Relaxed surfaces of GaB2Co2 (Immm)

Miller indices refer to the conventional cell with roughly a = 3.0 Å, b = 23.0 Å, c = 2.8 Å. A slab's termination, or an adsorbate's site, needn't be the most stable one. Unless it was free, the lattice is the bulk crystal's, which may come from another functional.

A (010) slab (8 B, 8 Co and 4 Ga atoms), relaxed in RPBE:
20
Lattice="4.1566 0 0 0.2129 4.1511 0 0 0 23.1498" pbc="T T F"
Ga 0 0 6.723
Ga 2.185 2.076 6.723
Co 2.078 0 8.729
Co 0.106 2.076 8.729
B 0 0 9.23
B 2.185 2.076 9.23
B 1.092 1.038 10.265
B 3.277 3.113 10.265
Co 3.171 1.038 10.768
Co 1.199 3.113 10.768
Co 1.092 1.038 12.381
Co 3.277 3.113 12.381
B 3.171 1.038 12.885
B 1.199 3.113 12.885
B 2.078 0 13.92
B 0.106 2.076 13.92
Co 0 0 14.42
Co 2.185 2.076 14.42
Ga 2.078 0 16.427
Ga 0.106 2.076 16.427

A (010) slab with C added as an adsorbate (24 B, 1 C, 24 Co and 12 Ga atoms), relaxed in RPBE with the first 30 atoms held:
61
Lattice="4.3695 4.1511 0 -3.7308 8.3023 0 0 0 23.1498" pbc="T T F"
Ga 0 0 5.473
Ga 2.185 2.076 5.473
Ga 0.213 4.151 5.473
Ga -1.759 6.227 5.473
Ga 2.398 6.227 5.473
Ga 0.426 8.302 5.473
Co 0.106 2.076 7.479
Co -1.865 4.151 7.479
Co 2.291 4.151 7.479
Co 0.319 6.227 7.479
Co -1.653 8.302 7.479
Co 0.532 10.378 7.479
B 0 0 7.98
B 2.185 2.076 7.98
B 0.213 4.151 7.98
B -1.759 6.227 7.98
B 2.398 6.227 7.98
B 0.426 8.302 7.98
B 1.092 1.038 9.015
B -0.879 3.113 9.015
B 3.277 3.113 9.015
B 1.305 5.189 9.015
B -0.667 7.264 9.015
B 1.518 9.34 9.015
Co 1.199 3.113 9.518
Co -0.773 5.189 9.518
Co 3.384 5.189 9.518
Co -2.745 7.264 9.518
Co 1.412 7.264 9.518
Co -0.56 9.34 9.518
Co 1.092 1.038 11.117
Co -0.894 3.129 11.121
Co 1.314 5.18 11.128
Co -0.652 7.249 11.121
Co 1.509 9.349 11.128
Co 3.277 3.113 11.177
B 1.206 3.112 11.639
B -0.773 5.189 11.632
B 3.384 5.182 11.639
B -2.752 7.266 11.639
B 1.412 7.264 11.632
B -0.561 9.347 11.639
B 0.07 2.114 12.622
B -1.616 8.264 12.622
B 2.307 4.135 12.688
B 0.321 6.225 12.659
B 2.503 8.304 12.659
B 0.517 10.394 12.688
Co 0.086 0.081 13.24
Co 2.099 1.994 13.24
Co 0.23 4.164 13.172
Co -1.776 6.214 13.172
Co 2.384 6.211 13.172
Co 0.439 8.318 13.172
C 1.092 1.038 14.707
Ga 2.358 4.08 15.147
Ga 0.465 10.449 15.147
Ga -0.238 2.438 15.162
Ga 0.479 6.059 15.182
Ga -1.308 7.94 15.162
Ga 2.344 8.47 15.182

A (010) slab with C added as an adsorbate (24 B, 1 C, 24 Co and 12 Ga atoms), relaxed in RPBE with the first 30 atoms held:
61
Lattice="4.3695 4.1511 0 -3.7308 8.3023 0 0 0 23.1498" pbc="T T F"
Ga 0 0 5.473
Ga 2.185 2.076 5.473
Ga 0.213 4.151 5.473
Ga -1.759 6.227 5.473
Ga 2.398 6.227 5.473
Ga 0.426 8.302 5.473
Co 0.106 2.076 7.479
Co -1.865 4.151 7.479
Co 2.291 4.151 7.479
Co 0.319 6.227 7.479
Co -1.653 8.302 7.479
Co 0.532 10.378 7.479
B 0 0 7.98
B 2.185 2.076 7.98
B 0.213 4.151 7.98
B -1.759 6.227 7.98
B 2.398 6.227 7.98
B 0.426 8.302 7.98
B 1.092 1.038 9.015
B -0.879 3.113 9.015
B 3.277 3.113 9.015
B 1.305 5.189 9.015
B -0.667 7.264 9.015
B 1.518 9.34 9.015
Co 1.199 3.113 9.518
Co -0.773 5.189 9.518
Co 3.384 5.189 9.518
Co -2.745 7.264 9.518
Co 1.412 7.264 9.518
Co -0.56 9.34 9.518
Co -0.86 3.114 11.137
Co 1.305 5.172 11.137
Co -0.671 7.286 11.127
Co -2.64 9.335 11.136
Co 1.496 9.346 11.125
Co -0.448 11.415 11.134
B 1.209 3.103 11.639
B -0.783 5.201 11.605
B 3.377 5.197 11.634
B -2.748 7.267 11.64
B 1.423 7.252 11.613
B -0.557 9.336 11.644
B -1.864 4.152 12.621
B 0.318 6.227 12.625
B 0.11 2.08 12.66
B 2.287 4.148 12.657
B -1.654 8.301 12.681
B 0.533 10.379 12.679
Co 0.193 4.177 13.216
Co 4.356 4.161 13.176
Co -1.757 6.219 13.153
Co 2.399 6.229 13.207
Co 0.464 8.265 13.189
Co -1.525 10.357 13.184
Ga 0.107 2.068 15.145
Ga 2.317 4.193 15.12
Ga 0.183 6.368 15.071
Ga 2.377 8.386 15.054
C 0.133 4.252 15.214
Ga 0.489 10.429 15.242
Ga -1.698 8.371 15.269

A (010) slab with C added as an adsorbate (24 B, 1 C, 24 Co and 12 Ga atoms), relaxed in RPBE with the first 30 atoms held:
61
Lattice="4.3695 4.1511 0 -3.7308 8.3023 0 0 0 23.1498" pbc="T T F"
Ga 0 0 5.473
Ga 2.185 2.076 5.473
Ga 0.213 4.151 5.473
Ga -1.759 6.227 5.473
Ga 2.398 6.227 5.473
Ga 0.426 8.302 5.473
Co 0.106 2.076 7.479
Co -1.865 4.151 7.479
Co 2.291 4.151 7.479
Co 0.319 6.227 7.479
Co -1.653 8.302 7.479
Co 0.532 10.378 7.479
B 0 0 7.98
B 2.185 2.076 7.98
B 0.213 4.151 7.98
B -1.759 6.227 7.98
B 2.398 6.227 7.98
B 0.426 8.302 7.98
B 1.092 1.038 9.015
B -0.879 3.113 9.015
B 3.277 3.113 9.015
B 1.305 5.189 9.015
B -0.667 7.264 9.015
B 1.518 9.34 9.015
Co 1.199 3.113 9.518
Co -0.773 5.189 9.518
Co 3.384 5.189 9.518
Co -2.745 7.264 9.518
Co 1.412 7.264 9.518
Co -0.56 9.34 9.518
Co 1.053 1.037 11.138
Co -0.869 3.104 11.142
Co 3.276 3.151 11.136
Co 1.315 5.18 11.14
Co -0.659 7.233 11.125
Co 1.549 9.334 11.127
B 1.198 3.116 11.647
B -2.74 7.261 11.575
B 1.412 7.266 11.638
B -0.571 9.353 11.594
B -0.777 5.193 11.655
B 3.377 5.196 11.679
B -1.627 8.32 12.603
B 0.517 10.354 12.604
B 0.11 2.058 12.7
B 2.312 4.15 12.706
B -1.862 4.159 12.688
B 0.312 6.225 12.682
Co 0.404 8.327 13.141
Co 2.166 2.099 13.16
Co 0.206 4.168 13.169
Co -1.85 6.332 13.22
Co 2.357 6.266 13.185
Co -3.629 8.177 13.257
C -2.877 7.351 14.852
Ga 0.494 1.815 15.225
Ga -1.427 3.681 15.239
Ga 0.636 5.83 15.206
Ga -0.994 7.916 15.236
Ga 2.649 3.866 15.295
Ga 1.092 9.594 15.303

A (010) slab (24 B, 24 Co and 12 Ga atoms), relaxed in RPBE with the first 30 atoms held:
60
Lattice="4.3695 4.1511 0 -3.7308 8.3023 0 0 0 23.1498" pbc="T T F"
Ga 0 0 5.473
Ga 2.185 2.076 5.473
Ga 0.213 4.151 5.473
Ga -1.759 6.227 5.473
Ga 2.398 6.227 5.473
Ga 0.426 8.302 5.473
Co 0.106 2.076 7.479
Co -1.865 4.151 7.479
Co 2.291 4.151 7.479
Co 0.319 6.227 7.479
Co -1.653 8.302 7.479
Co 0.532 10.378 7.479
B 0 0 7.98
B 2.185 2.076 7.98
B 0.213 4.151 7.98
B -1.759 6.227 7.98
B 2.398 6.227 7.98
B 0.426 8.302 7.98
B 1.092 1.038 9.015
B -0.879 3.113 9.015
B 3.277 3.113 9.015
B 1.305 5.189 9.015
B -0.667 7.264 9.015
B 1.518 9.34 9.015
Co 1.199 3.113 9.518
Co -0.773 5.189 9.518
Co 3.384 5.189 9.518
Co -2.745 7.264 9.518
Co 1.412 7.264 9.518
Co -0.56 9.34 9.518
Co 1.092 1.038 11.143
Co -0.879 3.114 11.138
Co 3.277 3.113 11.118
Co 1.304 5.19 11.125
Co -0.667 7.264 11.138
Co 1.52 9.339 11.125
B 1.203 3.116 11.635
B -0.773 5.189 11.637
B 3.381 5.185 11.635
B -2.749 7.262 11.635
B 1.412 7.264 11.637
B -0.557 9.344 11.635
B 0.108 2.074 12.663
B -1.864 4.149 12.671
B 2.29 4.152 12.672
B 0.318 6.229 12.671
B -1.654 8.304 12.663
B 0.533 10.377 12.672
Co 2.213 2.103 13.172
Co 4.341 4.124 13.172
Co 0.229 4.162 13.173
Co -1.775 6.216 13.173
Co 2.386 6.211 13.172
Co 0.437 8.318 13.172
Ga 0.11 2.071 15.03
Ga -1.656 8.307 15.03
Ga -1.865 4.151 15.164
Ga 0.319 6.227 15.164
Ga 2.291 4.151 15.367
Ga 0.532 10.378 15.367
